Relaxed surfaces of TlGe2AlO6 (I41/a)

Miller indices refer to the conventional cell with roughly a = 13.5 Å, c = 14.2 Å. A slab's termination, or an adsorbate's site, needn't be the most stable one. Unless it was free, the lattice is the bulk crystal's, which may come from another functional.

A (110) slab (16 Al, 32 Ge, 96 O and 16 Tl atoms), relaxed in r2SCAN with the first 84 atoms held:
160
Lattice="11.9187 0 0 -3.2142 11.4771 0 0 0 33.1319" pbc="T T F"
Ge -0.605 11.005 11.507
Tl 4.916 2.806 11.687
Tl 3.788 8.671 11.948
Ge 9.31 0.472 12.128
O 10.887 1.175 12.236
Ge 1.656 4.65 12.308
O 1.187 6.338 12.261
Al 9.357 8.824 12.285
O -1.05 7.979 12.392
O 0.336 3.554 12.475
O 6.092 7.082 12.728
O 6.137 10.293 12.75
O 8.21 1.425 13.148
O -0.029 11.131 13.135
Ge 0.292 7.431 13.308
O 2.89 10.975 13.35
O 2.69 4.28 13.682
O 1.435 8.662 13.697
O 8.574 9.126 13.819
Al 1.334 10.389 13.941
Tl 9.21 4.07 14.039
Ge 6.932 0.769 14.182
Ge 7.006 9.752 14.202
Tl 0.866 1.358 14.344
Al 5.861 6.955 14.443
O 5.906 2.11 14.565
O -0.387 6.614 14.702
O 4.171 6.587 14.687
O 6.006 8.612 15.033
Ge 3.294 5.154 15.076
O 6.943 5.843 15.249
O 7.293 11.159 15.236
O 7.688 0.078 15.634
O 1.394 10.645 15.656
O -0.452 4.151 15.909
O 4.183 4.01 15.992
O 9.546 2.192 16.147
Al 5.404 2.782 16.099
Ge 0.248 5.718 16.076
O 2 5.722 16.123
Ge 9.294 0.485 16.256
Tl 3.545 8.855 16.435
Tl 9.512 8.36 16.696
Ge 6.977 5.254 16.876
O 2.352 0.017 17.009
Al 10.866 2.957 17.033
O 6.725 3.546 16.985
Ge 4.104 0.02 17.056
O 0.169 1.729 17.14
O 4.804 1.587 17.223
O 8.583 5.661 17.498
O -0.256 6.57 17.476
O 5.763 6.057 17.896
O 6.114 11.373 17.883
Ge 1.058 0.584 18.056
O 7.051 8.604 18.099
O 1.525 10.602 18.43
O 8.886 10.629 18.445
O 10.364 3.629 18.567
Al 7.195 10.26 18.689
Tl 3.486 4.38 18.788
Ge 6.05 7.464 18.93
Ge 9.339 4.97 18.95
Tl 7.061 1.669 19.093
Al -0.196 6.827 19.191
O 4.483 8.09 19.313
O 1.662 1.458 19.45
O -0.297 8.553 19.435
O 10.167 6.241 19.782
Ge 0.846 9.784 19.824
O 8.061 4.314 19.984
O 1.167 6.085 19.997
O 6.92 6.923 20.382
O 6.965 10.134 20.404
O 4.016 2.185 20.657
O 2.188 9.237 20.74
Ge 2.696 1.088 20.824
Al 3.7 8.392 20.847
O 5.384 4.563 20.895
O -0.049 10.878 20.871
Ge 6.961 5.266 21.004
Tl 9.269 8.545 21.184
Tl -0.564 2.932 21.445
Ge 1.743 6.211 21.625
Tl 9.044 9.512 6.536
Tl 5 2.444 7.309
O 6.734 5.749 7.325
O -0.764 9.222 7.605
O 4.275 0.01 7.93
O 4.476 7.454 7.932
O 9.036 7.562 7.914
O 7.058 0.308 8.087
Ge 5.399 6.094 8.413
Ge 8.05 6.313 8.384
Al 2.828 7.57 8.381
O 1.535 0.305 8.477
Ge -0.376 10.597 8.509
O 2.574 2.967 8.58
O 2.096 6.083 8.664
O 2.377 9.15 8.693
Ge 2.494 10.887 8.783
O 4.563 4.707 8.94
O 8.902 4.993 9.12
Al 2.801 4.586 9.236
Tl -0.72 7.324 9.44
Ge 1.66 1.763 9.472
Al 7.428 0.968 9.713
O 6.618 6.697 9.676
O 0.121 2.423 9.829
O 7.276 2.715 9.816
O 0.187 10.156 10.162
O 5.958 0.144 10.365
Ge 8.35 3.93 10.416
O 8.829 0.368 10.49
O 2.558 1.238 10.932
O 2.687 4.395 10.954
O 9.731 3.455 11.281
O 8.48 7.689 11.258
Al -0.652 2.635 11.358
Ge 7.166 6.637 11.464
O -2.206 10.346 11.516
O 7.419 4.904 11.589
O 8.852 0.834 21.543
O 3.344 6.869 21.616
Ge 5.891 10.579 21.668
Al 5.005 3.104 21.774
O 6.54 2.284 21.851
O 4.577 9.527 21.874
O 1.665 1.344 22.177
O 1.794 4.5 22.199
O 7.442 5.37 22.642
Ge 7.921 1.809 22.716
O 10.313 5.594 22.767
O 0.951 7.059 22.97
O 8.995 3.023 23.315
O 4.231 3.315 23.303
Al 8.843 4.77 23.418
O 6.439 10.518 23.456
Ge 2.693 3.975 23.66
Tl 1.858 9.892 23.692
Al 1.551 1.153 23.895
O 7.369 0.746 24.012
O -0.211 1.032 24.192
Ge -1.356 6.328 24.349
O -1.239 8.066 24.439
O -0.958 11.133 24.468
O 1.778 2.772 24.552
Ge 1.514 6.619 24.623
O 2.817 5.433 24.654
Ge 5.007 10.903 24.748
Ge 7.658 11.122 24.718
Al -1.69 9.646 24.751
O 9.213 5.43 25.045
O 0.077 5.729 25.202
O 4.02 9.654 25.218
O 8.58 9.762 25.2
O 1.902 7.994 25.527
Tl -0.648 3.295 25.823
O 6.322 11.467 25.806
Tl 4.013 7.704 26.596

A (100) slab (16 Al, 32 Ge, 96 O and 16 Tl atoms), relaxed in r2SCAN with the first 72 atoms held:
160
Lattice="13.43 0 0 0 14.4046 0 0 0 27.2671" pbc="T T F"
O 12.946 5.25 11.287
O 6.231 9.155 11.287
Al 11.904 1.881 11.447
Al 5.189 12.523 11.447
Ge 4.065 1.105 11.676
O 10.86 3.288 11.656
O 4.145 11.116 11.656
Ge 10.78 13.3 11.676
Al 1.171 5.482 11.802
Al 7.886 8.922 11.802
O 2.353 1.435 11.908
Tl 4.836 5.597 11.939
O 10.354 6.096 11.876
O 3.639 8.309 11.876
Tl 11.551 8.808 11.939
O 9.068 12.97 11.908
O 10.937 0.567 12.07
O 4.222 13.838 12.07
Tl 8.378 1.996 12.155
Ge 11.525 4.801 12.167
Ge 8.606 6.002 12.181
Ge 1.891 8.402 12.181
Ge 4.81 9.603 12.167
Tl 1.663 12.409 12.155
O 13.192 2.122 12.584
O 5.083 2.166 12.629
O 11.798 12.238 12.629
O 6.477 12.283 12.584
O 1.793 4.168 12.769
O 1.38 6.889 12.846
O 8.095 7.515 12.846
O 8.508 10.237 12.769
Ge 1.4 2.496 12.926
Ge 8.115 11.908 12.926
O 8.315 4.707 13.352
O 1.6 9.697 13.352
O 11.83 4.707 13.915
O 5.115 9.697 13.915
Ge 5.315 2.496 14.341
Ge 12.03 11.908 14.341
O 5.335 6.889 14.421
O 12.05 7.515 14.421
O 4.922 4.168 14.498
O 11.637 10.237 14.498
O 1.632 2.166 14.638
O 8.347 12.238 14.638
O 6.952 2.122 14.683
O 0.238 12.283 14.683
Tl 11.767 1.996 15.112
Ge 8.62 4.801 15.1
Ge 11.539 6.002 15.086
Ge 4.824 8.402 15.086
Ge 1.905 9.603 15.1
Tl 5.052 12.409 15.112
O 9.208 0.567 15.198
O 2.493 13.838 15.198
Tl 1.879 5.597 15.328
Tl 8.594 8.808 15.328
O 4.362 1.435 15.359
O 9.791 6.096 15.392
O 3.076 8.309 15.392
O 11.077 12.97 15.359
Al 5.544 5.482 15.465
Al 12.259 8.922 15.465
Ge 2.65 1.105 15.591
O 9.285 3.288 15.611
O 2.57 11.116 15.611
Ge 9.365 13.3 15.591
Al 8.241 1.881 15.82
Al 1.526 12.523 15.82
O 7.199 5.25 15.98
O 0.484 9.155 15.98
Tl 0.815 3.016 6.601
Tl 7.53 11.388 6.601
O 11.923 2.89 7.287
O 5.208 11.515 7.287
O 5.244 0.043 7.639
O 4.956 2.874 7.642
O 11.671 11.53 7.642
O 11.959 14.361 7.639
O 3.298 5.264 7.782
O 10.013 9.141 7.782
Ge 4.74 4.465 8.127
O 0.583 4.883 8.065
O 7.298 9.521 8.065
Ge 11.455 9.939 8.127
Ge 11.643 1.53 8.284
O 8.443 6.869 8.317
O 1.728 7.536 8.317
Ge 4.928 12.874 8.284
O 8.581 4.091 8.409
O 1.866 10.313 8.409
Tl 11.662 5.099 8.505
Tl 4.947 9.305 8.505
Al 5.379 1.444 8.636
Al 12.094 12.961 8.636
O 9.836 1.411 8.673
Ge 8.502 2.432 8.674
O 5.994 5.418 8.705
Ge 1.833 5.857 8.704
Ge 8.548 8.547 8.704
O 12.709 8.986 8.705
Ge 1.787 11.972 8.674
O 3.121 12.994 8.673
O 7.066 1.708 9.14
Al 7.729 5.508 9.067
Al 1.014 8.896 9.067
O 0.351 12.697 9.14
O 12.417 1.667 9.825
O 5.702 12.737 9.825
O 4.421 1.542 10.054
O 11.136 12.863 10.054
O 2.212 5.67 10.399
O 8.927 8.734 10.399
O 7.714 5.471 10.807
O 0.999 8.934 10.807
O 12.431 5.471 16.46
O 5.716 8.934 16.46
O 4.503 5.67 16.868
O 11.218 8.734 16.868
O 2.294 1.542 17.213
O 9.009 12.863 17.213
O 7.728 1.667 17.442
O 1.013 12.737 17.442
O 13.079 1.708 18.127
O 6.364 12.697 18.127
Al 12.416 5.508 18.2
Al 5.701 8.896 18.2
Al 1.336 1.444 18.632
O 10.309 1.411 18.595
Ge 11.643 2.432 18.593
O 0.721 5.418 18.562
Ge 4.882 5.857 18.563
Ge 11.597 8.547 18.563
O 7.436 8.986 18.562
Ge 4.928 11.972 18.593
O 3.594 12.994 18.595
Al 8.051 12.961 18.632
Tl 8.483 5.099 18.762
Tl 1.768 9.305 18.762
O 11.564 4.091 18.858
O 4.849 10.313 18.858
Ge 8.501 1.53 18.983
O 11.702 6.869 18.951
O 4.987 7.536 18.951
Ge 1.786 12.874 18.983
Ge 1.975 4.465 19.14
Ge 8.69 9.939 19.14
O 6.132 4.883 19.202
O 12.846 9.521 19.202
O 3.417 5.264 19.485
O 10.132 9.141 19.485
O 1.471 0.043 19.628
O 1.759 2.874 19.625
O 8.474 11.53 19.625
O 8.186 14.361 19.628
O 8.222 2.89 19.98
O 1.507 11.515 19.98
Tl 5.9 3.016 20.666
Tl 12.615 11.388 20.666

A (101) slab (16 Al, 32 Ge, 96 O and 16 Tl atoms), relaxed in r2SCAN:
160
Lattice="11.9187 0 0 4.3522 11.0956 0 0 0 33.7571" pbc="T T F"
Tl 9.079 0.619 6.294
O 14.073 9.597 6.473
Tl 10.023 8.681 7.314
Al 14.141 8.23 7.372
O 12.874 7.041 7.469
O 7.023 0.089 7.671
Tl 4.797 4.887 7.83
O 4.366 1.405 8.03
Ge 6.101 1.36 8.257
O 12.564 2.865 8.338
O 6.763 2.989 8.324
O 3.52 7.582 8.308
O 8.079 7.709 8.271
O 11.18 5.305 8.923
O 9.61 2.879 8.959
Ge 12.688 6.237 8.983
Ge 11.128 3.573 9.131
O 2.114 5.074 9.34
Al 8.019 3.501 9.437
Ge 7.53 6.835 9.595
Al 3.873 1.145 9.697
Ge 1.72 3.401 9.656
O 5.72 6.591 9.66
O 8.087 5.186 9.762
Ge 4.431 7.809 9.763
O 5.044 9.433 9.772
O 5.635 1.106 10.174
O 3.092 2.62 10.26
O 12.666 7.383 10.258
O 7.407 10.866 10.263
O 12.136 3.395 10.756
Ge 5.88 10.442 10.929
O 7.72 2.806 11.022
O 3.515 7.41 11.188
O 7.976 7.514 11.183
O 0.528 0.675 11.338
Ge 6.768 1.459 11.488
Al 13.731 7.451 11.624
O 7.723 0.033 11.741
Al 12.109 2.156 12.129
Tl 4.164 4.903 12.292
Tl 8.996 4.907 12.406
O 6.159 9.52 12.418
Ge 7.271 8.164 12.633
O 13.456 8.831 12.631
O 10.495 2.273 12.754
O 13.516 6.105 12.757
O 5.814 1.902 12.889
Ge 12.512 10.163 13.135
O 1.436 2.582 13.275
O 6.294 6.972 13.427
O 8.567 8.744 13.615
O 10.885 6.927 13.757
Ge 12.455 6.297 14.119
O 11.161 9.789 14.146
Ge 9.715 1.646 14.161
O 13.651 11.043 14.159
O 8.26 2.619 14.331
Ge 6.506 2.674 14.326
O 6.214 4.368 14.281
Al 10.117 8.394 14.324
Tl 3.839 8.745 14.338
Tl 3.469 0.216 14.643
Ge 1.512 3.438 14.773
O 3.115 4.197 14.851
O 12.193 4.705 14.854
Al 6.321 6.01 14.878
O 13.258 7.281 15.369
O 5.715 1.794 15.574
O 10.662 1.872 15.571
O 4.78 6.298 15.676
O 7.706 6.349 15.891
O 9.78 8.347 16.063
O 1.402 2.443 16.179
Ge 3.834 4.982 16.275
O 7.097 9.142 16.42
O 4.906 10.792 16.457
Al 11.991 1.373 16.565
Ge 8.245 7.808 16.663
Tl 9.969 4.455 16.8
Tl 11.592 10.249 16.957
Ge 13.316 6.895 17.094
Al 5.218 2.235 17.192
O 4.737 3.912 17.3
O 2.546 5.562 17.337
Ge 5.808 9.721 17.482
O 3.888 1.165 17.578
O 11.781 6.356 17.694
O 13.855 8.354 17.866
O 4.862 8.406 18.081
O 6.547 1.736 18.186
O 11.494 1.813 18.183
O 8.304 7.422 18.388
Al 15.24 8.693 18.879
O 9.368 9.999 18.903
O 6.528 10.507 18.906
Ge 3.778 0.17 18.984
Tl 1.822 3.392 19.115
Ge 10.703 0.934 19.431
O 8.949 0.989 19.426
Tl 5.803 5.958 19.419
Al 11.444 6.309 19.433
O 15.347 10.335 19.476
Ge 7.494 1.962 19.596
O 7.91 3.661 19.598
O 10.4 4.914 19.611
Ge 9.106 8.406 19.638
O 10.676 7.777 20
O 12.994 5.96 20.143
O 3.349 7.731 20.33
O 3.855 1.026 20.482
Ge 9.049 4.541 20.622
O 11.395 1.705 20.868
O 6.714 1.335 21.003
O 8.046 8.598 21
O 8.105 5.873 21.126
Ge 14.291 6.539 21.124
O 3.484 5.183 21.339
Tl 12.565 9.797 21.351
Tl 5.479 9.8 21.465
Al 5.1 1.452 21.628
O 9.486 3.575 22.016
Al 7.831 7.252 22.133
Ge 10.441 2.149 22.269
O 4.762 2.932 22.419
O 13.585 7.19 22.574
O 6.128 7.293 22.569
O 9.489 0.801 22.736
Ge 3.763 4.261 22.828
O 5.073 0.213 23.001
O 2.198 0.987 23.497
O 2.235 3.838 23.494
O 8.895 7.321 23.499
O 11.574 2.502 23.583
O 4.598 5.27 23.985
Ge 5.211 6.894 23.994
O 13.474 9.517 23.995
Ge 3.57 0.207 24.101
Al 1.417 2.462 24.06
O 3.923 8.112 24.097
Ge 14.031 7.868 24.162
Al 9.19 0.107 24.32
O 7.529 9.629 24.417
Ge 6.081 0.035 24.626
O 7.599 0.729 24.798
Ge 8.873 8.466 24.774
O 10.381 9.398 24.834
O 10.446 0.619 25.433
O 4.645 0.742 25.419
O 6.123 7.121 25.449
Ge 11.108 2.248 25.5
O 13.483 6.995 25.486
O 0.924 2.202 25.727
Tl 4.846 9.817 25.928
O 10.187 3.519 26.086
O 8.687 7.662 26.288
Tl 11.539 6.022 26.443
Al 7.42 6.473 26.385
O 7.489 5.106 27.284
Tl 8.13 2.989 27.464

A (211) slab (16 Al, 32 Ge, 96 O and 16 Tl atoms), relaxed in r2SCAN with the first 57 atoms held:
160
Lattice="11.9187 0 0 1.138 19.6611 0 0 0 25.4869" pbc="T T F"
O 8.754 9.913 10.74
O 1.74 10.79 10.789
O 4.222 13.106 10.757
Ge 2.654 13.839 10.791
O 9.001 12.641 10.875
Al 3.019 4.076 11.028
O 2.941 15.571 11.016
Al 3.3 19.306 11.008
Ge 7.858 11.376 11.128
O 5.402 6.934 11.22
O 12.04 16.11 11.173
Ge 1.727 16.766 11.521
Ge 9.223 8.457 11.596
O 8.96 15.324 11.632
Ge 0.635 2.334 11.714
Al 6.914 6.246 11.722
O 4.521 18.283 11.695
O 1.463 3.849 11.828
O 9.157 18.199 11.836
Tl 6.7 1.739 11.856
Tl 0.564 6.543 11.943
O 1.66 0.975 12.026
O 10.134 4.735 12.025
O 4.381 3.816 12.093
O 1.653 13.242 12.069
O 7.903 7.578 12.272
Al 1.509 11.507 12.352
O 6.705 16.72 12.407
Ge 8.457 16.746 12.446
O 7.18 11.333 12.743
O 11.738 11.302 12.743
O 11.276 2.259 12.936
O 10.256 8.797 12.978
Ge 5.41 17.723 13.05
O 6.534 5.38 13.212
Tl 11.111 14.133 13.179
O 1.761 17.036 13.231
Ge 10.175 3.585 13.369
Tl 4.857 8.785 13.392
Tl 11.413 19.173 13.433
Ge 4.958 4.712 13.457
O 8.598 2.917 13.614
O 2.591 10.922 13.595
Tl 5.16 13.826 13.647
Ge 10.861 10.236 13.776
O 6.014 19.162 13.848
O 3.857 6.039 13.889
O 9.091 16.626 14.082
O 4.533 16.657 14.082
Ge 7.814 11.213 14.379
O 9.566 11.238 14.419
Al 2.843 16.452 14.474
O 7.23 0.72 14.554
O 10.752 4.482 14.733
O 4.999 3.562 14.801
O 1.554 7.323 14.799
O 2.699 14.716 14.757
Tl 9.161 9.884 6.689
O 2.101 1.776 7.32
Tl 0.235 3.351 7.386
Ge 1.141 7.773 7.63
O 8.361 11.829 7.641
O 3.438 15.877 7.564
Tl 1.784 19.345 7.575
O 11.315 7.678 7.833
O 6.366 18.077 7.831
O 10.533 1.463 7.939
O 5.485 12.871 8.031
O 8.571 7.495 8.079
O 4.951 1.386 8.337
Ge 2.095 15.345 8.333
O 12.516 16.198 8.342
O 1.41 9.381 8.433
Ge 7.177 12.782 8.384
O 4.783 6.787 8.544
Ge 6.822 19.497 8.541
Tl 6.775 6.9 8.607
Ge 3.171 1.644 8.651
Al 10.114 6.979 8.86
O 3.975 10.672 9.04
O 10.217 5.25 9.139
O 7.665 14.293 9.088
O 1.888 13.805 9.169
Tl 5.503 16.204 9.17
O 10.137 17.347 9.298
O 2.763 0.158 9.474
Tl 11.262 11.796 9.511
Al 4.852 12.082 9.473
O 10.534 14.486 9.498
Ge 10.199 1.619 9.597
Ge 2.596 9.847 9.638
Ge 11.237 16.07 9.584
O 8.208 19.619 9.552
O 3.163 3.001 9.712
O 6.581 11.666 9.963
O 11.771 2.271 10.167
O 8.991 2.852 10.171
Ge 4.027 6.937 10.168
Al 8.959 14.284 10.249
Al 9.594 18.724 10.216
Ge 9.312 4.546 10.429
O 7.719 5.384 10.42
O 9.697 0.251 10.55
O 2.867 5.722 10.475
O 10.215 7.599 10.488
O 3.134 8.392 10.475
O 1.932 18.238 10.657
Tl 2.77 2.144 14.266
Al 8.066 2.122 15.132
Tl 8.379 6.652 15.071
O 7.249 9.746 15.12
O 11.842 9.684 15.062
O 1.755 4.587 15.246
Ge 2.665 6.075 15.21
Ge 7.128 19.359 15.213
Ge 2.688 11.308 15.29
O 7.086 12.522 15.339
O 5.653 7.735 15.432
O 4.313 12.099 15.418
O 0.158 0.162 15.659
O 9.582 1.493 15.83
Al 1.224 8.776 15.793
Ge 8.843 16.658 15.807
Al 12.051 4.49 15.92
O 1.52 12.495 15.868
O 2.745 17.432 15.915
Ge 11.222 1.582 16.08
O 2.625 9.783 16.083
O 7.766 18.004 16.091
Ge 2.121 14.13 16.316
O 7.99 15.266 16.299
O 4.947 0.354 16.41
O 7.133 2.829 16.403
Ge 5.572 3.549 16.495
Al 6.289 9.09 16.502
O 10.4 16.967 16.53
O 0.22 2.855 16.645
Ge 5.62 12.101 16.587
O 3.472 6.393 16.743
O 12.639 15.142 16.724
Al 7.907 13.606 16.756
Ge 2.211 18.763 16.824
Ge 5.195 6.758 16.864
O 5.939 5.172 17.018
Al 12.001 16.675 17.026
O 9.528 7.695 17.075
Al 3.694 1.138 17.17
O 11.601 5.591 17.158
Ge 11.114 7.231 17.221
O 4.228 2.769 17.349
O 0.555 8.242 17.334
O 5.746 10.556 17.267
O 9.239 12.775 17.283
O 2.245 0.241 17.477
O 6.238 13.449 17.476
O 3.313 14.028 17.527
Tl 10.97 11.474 17.672
O 12.827 18.043 17.746
O 6.002 7.926 17.861
Tl 4.91 15.559 18.08
